Relaxed structures from a DFT study of Nb on Hf's site in a stack of monoclinic HfO2(010) between TiN(001) electrodes

They can include metastable forms and reference structures, such as a clean host or a free molecule. Learned potentials proposed many of the starting structures, and made any amorphous part.

A periodic cell (Hf55N60NbO112Ti60, net moment 1 μB), relaxed in r2SCAN:
288
Lattice="10.59 0 0 3.6134 10.0883 0 0.1023 0.1834 29.9502" pbc="T T T"
Ti 3.307 1.374 0.036
N 10.077 4.467 0.009
Ti 8.04 4.886 0.038
N 5.974 5.292 0.034
Ti 3.907 5.797 0.01
N 12.434 6.147 0.037
Ti 10.411 6.568 -0.001
Ti 6.295 7.399 0.038
Ti 8.667 9.083 0.019
N 6.594 9.466 0.029
N 9.431 0.234 0.075
Ti 7.391 0.65 0.056
N 5.324 1.077 0.076
Ti 9.715 2.351 0.082
Ti 5.719 3.166 0.063
Ti 1.492 4.101 0.076
N 10.726 8.653 0.077
Ti 4.493 9.828 0.08
Ti 12.713 8.238 0.179
N 7.397 0.668 2.147
N 3.286 1.496 2.096
Ti 1.23 1.918 2.104
N 9.765 2.359 2.129
Ti 7.714 2.783 2.139
N 5.659 3.188 2.12
Ti 3.603 3.618 2.081
N 1.543 4.023 2.124
Ti 10.085 4.469 2.127
N 8.025 4.877 2.118
Ti 5.973 5.295 2.12
N 3.915 5.707 2.107
N 10.389 6.554 2.139
Ti 8.334 6.97 2.13
N 6.291 7.378 2.12
Ti 4.246 7.79 2.115
N 12.757 8.232 2.145
N 8.643 9.066 2.142
Ti 6.604 9.473 2.138
N 4.532 9.902 2.127
Ti 9.447 0.269 2.167
Ti 5.336 1.071 2.163
Ti 12.438 6.111 2.154
Ti 10.676 8.647 2.179
N 9.459 0.248 4.249
N 5.347 1.083 4.247
Ti 3.288 1.508 4.221
N 1.238 1.925 4.215
Ti 9.775 2.351 4.233
N 7.717 2.771 4.244
Ti 5.656 3.198 4.226
N 3.604 3.604 4.219
Ti 1.55 4.034 4.225
Ti 3.924 5.699 4.247
N 4.231 7.804 4.229
Ti 4.536 9.905 4.226
Ti 7.409 0.667 4.269
N 10.085 4.454 4.263
Ti 8.032 4.876 4.263
N 5.975 5.284 4.252
N 12.453 6.13 4.261
Ti 10.393 6.554 4.298
N 8.343 6.967 4.272
Ti 6.288 7.372 4.261
Ti 12.759 8.233 4.261
N 10.705 8.655 4.283
Ti 8.656 9.053 4.275
N 6.595 9.485 4.253
Ti 9.481 0.257 6.34
Ti 5.348 1.094 6.33
N 3.295 1.499 6.329
Ti 1.252 1.941 6.309
N 9.781 2.352 6.343
Ti 7.715 2.777 6.344
Ti 3.602 3.596 6.336
Ti 4.242 7.803 6.336
N 4.546 9.911 6.333
N 7.415 0.672 6.372
N 5.658 3.182 6.378
N 1.559 4.033 6.358
Ti 10.093 4.454 6.414
N 8.03 4.862 6.378
Ti 5.978 5.271 6.389
N 3.924 5.701 6.351
Ti 12.465 6.13 6.378
N 10.409 6.553 6.391
Ti 8.349 6.955 6.426
N 6.29 7.372 6.362
N 12.773 8.238 6.361
Ti 10.701 8.654 6.413
N 8.655 9.07 6.374
Ti 6.598 9.473 6.386
Ti 7.435 0.783 8.428
Ti 3.273 1.525 8.392
N 1.26 1.939 8.389
Ti 9.832 2.313 8.404
N 3.591 3.589 8.423
Ti 1.611 4.017 8.419
Ti 8.007 4.747 8.43
Ti 3.903 5.705 8.424
Ti 10.472 6.542 8.432
Ti 6.215 7.343 8.41
N 4.24 7.812 8.412
Ti 12.855 8.262 8.412
Ti 8.639 9.171 8.4
Ti 4.531 9.935 8.397
N 9.494 0.265 8.491
N 5.354 1.073 8.452
N 7.716 2.767 8.457
Ti 5.6 3.09 8.507
N 10.107 4.448 8.624
N 5.982 5.233 8.631
N 12.479 6.171 8.592
N 8.364 6.959 8.599
N 10.703 8.688 8.568
N 6.589 9.443 8.559
O 3.252 1.286 10.443
O 7.733 0.658 10.534
O 9.961 2.326 10.486
O 3.985 5.746 10.455
O 4.519 9.914 10.471
O 5.219 3.2 10.598
O 8.043 4.903 10.592
O 12.69 8.352 10.597
O 1.609 4.343 10.725
O 10.479 6.623 10.699
O 6.367 7.276 10.702
O 8.599 8.976 10.716
Hf 10.68 8.955 10.714
Hf 10.12 4.223 10.836
Hf 8.359 6.902 10.774
Hf 6.403 9.427 10.764
Hf 5.804 4.99 10.902
Hf 12.822 6.372 11.129
Hf 9.705 0.447 11.184
Nb 3.035 2.812 11.514
O 1.427 2.438 12.577
O 3.557 6.784 12.741
O 3.79 4.152 12.819
O 9.608 4.232 12.83
O 11.082 9.072 12.79
O 6.229 9.172 12.833
O 9.14 1.508 12.943
O 4.114 1.633 12.905
O 6.506 4.539 12.876
O 8.662 6.828 12.881
O 13.967 9.419 12.868
O 11.811 6.147 13.042
Hf 5.29 3.058 13.85
Hf 10.418 7.399 13.788
Hf 4.607 8.152 13.797
Hf 10.615 2.747 13.897
Hf 8.143 5.064 14.16
Hf 2.898 5.403 14.214
Hf 3.714 0.158 14.293
Hf 12.55 10.047 14.257
O 5.462 1.251 14.901
O 4.556 6.33 14.961
O 10.608 1.097 15.058
O 1.419 3.84 15.166
O 9.732 6.155 15.161
O 6.744 3.754 15.284
O 11.184 8.693 15.334
O 5.883 8.884 15.349
O 8.512 8.894 15.293
O 9.326 3.709 15.379
O 4.112 3.845 15.352
O 3.252 8.726 15.369
O 2.754 1.254 15.637
O 7.186 6.265 15.57
O 8.047 1.121 15.696
O 12.483 6.261 15.749
Hf 9.95 10.175 16.333
Hf 10.828 5.091 16.445
Hf 5.553 5.203 16.377
Hf 1.058 0.109 16.457
Hf 8.083 2.841 16.833
Hf 2.825 2.93 16.828
Hf 7.299 7.935 16.783
Hf 12.559 7.929 16.91
O 6.363 1.809 17.504
O 1.117 1.867 17.508
O 5.589 6.892 17.515
O 10.887 6.83 17.601
O 9.554 4.245 17.9
O 1.631 4.281 17.939
O 4.266 4.29 17.868
O 6.906 4.279 17.926
O 3.411 9.322 17.898
O 6.08 9.335 17.948
O 8.712 9.303 17.853
O 11.342 9.32 17.97
O 3.742 1.846 18.29
O 9.028 1.815 18.323
O 2.937 6.867 18.337
O 8.216 6.853 18.276
Hf 5.489 2.898 18.979
Hf 10.771 2.887 19.01
Hf 4.659 7.927 19.005
Hf 9.92 7.925 18.992
Hf 2.922 5.14 19.441
Hf 8.194 5.121 19.423
Hf 7.357 10.192 19.406
Hf 12.622 10.189 19.441
O 5.475 1.171 20.108
O 10.758 1.153 20.077
O 4.649 6.192 20.095
O 9.902 6.202 20.129
O 1.487 3.762 20.447
O 6.787 3.744 20.453
O 3.272 8.804 20.542
O 5.92 8.816 20.451
O 8.566 8.817 20.545
O 11.205 8.8 20.491
O 9.421 3.734 20.553
O 4.141 3.76 20.563
O 2.838 1.157 20.892
O 7.259 6.206 20.872
O 12.601 6.208 20.925
O 8.123 1.151 20.956
Hf 1.087 0.151 21.569
Hf 5.582 5.138 21.584
Hf 10.859 5.147 21.564
Hf 9.996 10.218 21.599
Hf 2.872 2.846 22.036
Hf 7.28 7.915 21.985
Hf 12.595 7.942 22.015
Hf 8.197 2.855 22.101
O 1.13 1.866 22.675
O 10.907 6.833 22.745
O 5.549 6.883 22.694
O 6.437 1.8 22.82
O 9.587 4.346 23.029
O 3.419 9.399 23.039
O 1.727 4.26 23.091
O 4.299 4.282 23.102
O 6.922 4.253 23.094
O 6.098 9.344 23.065
O 8.704 9.349 23.09
O 11.378 9.309 23.113
O 8.228 6.865 23.425
O 9.25 1.832 23.537
O 3.719 1.835 23.598
O 2.928 6.966 23.581
Hf 4.686 8.11 24.148
Hf 10.867 3.046 24.203
Hf 9.919 7.912 24.161
Hf 5.448 2.908 24.266
Hf 2.986 5.213 24.535
Hf 8.162 5.152 24.585
Hf 7.329 10.076 24.62
Hf 12.594 10.105 24.641
O 5.184 1.253 25.524
O 11.852 4.805 25.46
O 4.723 6.565 25.524
O 0.918 1.856 25.639
O 9.363 3.777 25.628
O 6.789 3.92 25.601
O 9.608 6.352 25.575
O 8.543 8.724 25.601
O 11.131 8.886 25.566
O 5.85 9.06 25.608
O 4.126 3.969 25.721
O 3.287 8.877 25.684
O 7.962 1.352 25.762
Hf 9.992 10.159 26.626
Hf 6.032 5.435 26.915
Hf 10.524 4.86 27.042
Hf 7.914 2.863 27.215
Hf 8.496 7.269 27.232
Hf 4.572 8.136 27.202
Hf 1.168 1.827 27.627
O 8.131 5.065 27.736
O 3.193 1.818 27.808
Hf 3.721 3.747 27.777
O 6.44 7.364 27.756
O 9.882 2.8 27.888
O 5.842 3.514 27.893
O 1.646 4.038 27.886
O 4.13 5.93 27.859
O 10.387 6.645 27.933
O 4.51 9.986 27.943
O 8.916 9.152 27.994
O 7.34 1.078 28.061
N 4.297 7.992 29.784
N 1.301 2.063 29.899
N 7.82 2.973 29.911
N 3.703 3.789 29.896
N 8.434 7.152 29.892
